Relaxed surfaces of NiPd4Al (Cmmm)

Miller indices refer to the conventional cell with roughly a = 4.0 Å, b = 10.5 Å, c = 4.1 Å. A slab's termination, or an adsorbate's site, needn't be the most stable one. Unless it was free, the lattice is the bulk crystal's, which may come from another functional.

A (010) slab (2 Al, 2 Ni and 8 Pd atoms), relaxed in r2SCAN:
12
Lattice="3.9894 0 0 0 3.9939 0 0 0 22.751" pbc="T T F"
Pd 1.995 0 7.141
Pd 0 1.997 7.151
Ni 0 0 8.746
Al 1.995 1.997 8.721
Pd 1.995 0 10.38
Pd 0 1.997 10.373
Pd 0 0 12.371
Pd 1.995 1.997 12.378
Ni 1.995 0 14.006
Al 0 1.997 14.03
Pd 0 0 15.61
Pd 1.995 1.997 15.601

A (131) slab (10 Al, 10 Ni and 40 Pd atoms), relaxed in r2SCAN:
60
Lattice="5.645 0 0 -2.8131 13.4674 0 0 0 23.2251" pbc="T T F"
Ni 0.009 0.029 7.243
Pd 4.226 2.146 7.191
Pd 1.422 2.151 7.206
Ni 1.425 6.763 7.243
Pd -0.003 8.88 7.191
Pd 2.838 8.885 7.206
Al 2.81 0.028 7.298
Pd 0.001 4.621 7.276
Pd 2.826 4.613 7.259
Al 4.226 6.762 7.298
Pd -1.403 11.346 7.259
Pd 1.417 11.355 7.276
Pd 1.402 0.404 9.38
Pd 4.239 0.4 9.365
Al 1.416 4.972 9.358
Ni 4.235 4.982 9.354
Pd 0.01 7.134 9.365
Pd 2.818 7.137 9.38
Ni 0.006 11.716 9.354
Al 2.832 11.706 9.358
Pd 0.001 2.835 9.516
Pd 2.825 2.838 9.518
Pd -1.404 9.572 9.518
Pd 1.417 9.569 9.516
Pd -0.001 5.323 11.482
Pd 2.825 5.32 11.47
Pd -1.404 12.054 11.47
Pd 1.415 12.056 11.482
Ni 1.41 3.184 11.613
Al 4.232 3.184 11.613
Al 0.003 9.918 11.613
Ni 2.826 9.918 11.613
Pd 2.821 1.046 11.743
Pd -1.408 7.78 11.743
Pd -0.006 1.049 11.755
Pd 1.41 7.783 11.755
Pd -0.006 3.531 13.707
Pd 2.818 3.534 13.709
Pd -1.411 10.268 13.709
Pd 1.41 10.264 13.707
Pd 1.417 5.965 13.845
Pd 2.833 12.699 13.845
Al 1.404 1.397 13.867
Ni 4.23 1.387 13.871
Pd 4.225 5.969 13.86
Ni 0.001 8.12 13.871
Al 2.82 8.13 13.867
Pd -0.004 12.703 13.86
Pd 2.818 1.748 15.949
Al 0.009 6.341 15.927
Pd -1.411 8.482 15.949
Al 1.425 13.075 15.927
Pd -0.007 1.756 15.966
Pd 1.397 4.218 16.019
Pd 4.239 4.223 16.034
Ni 2.81 6.34 15.983
Pd 1.409 8.49 15.966
Pd 0.009 10.957 16.034
Pd 2.813 10.952 16.019
Ni -1.419 13.073 15.983
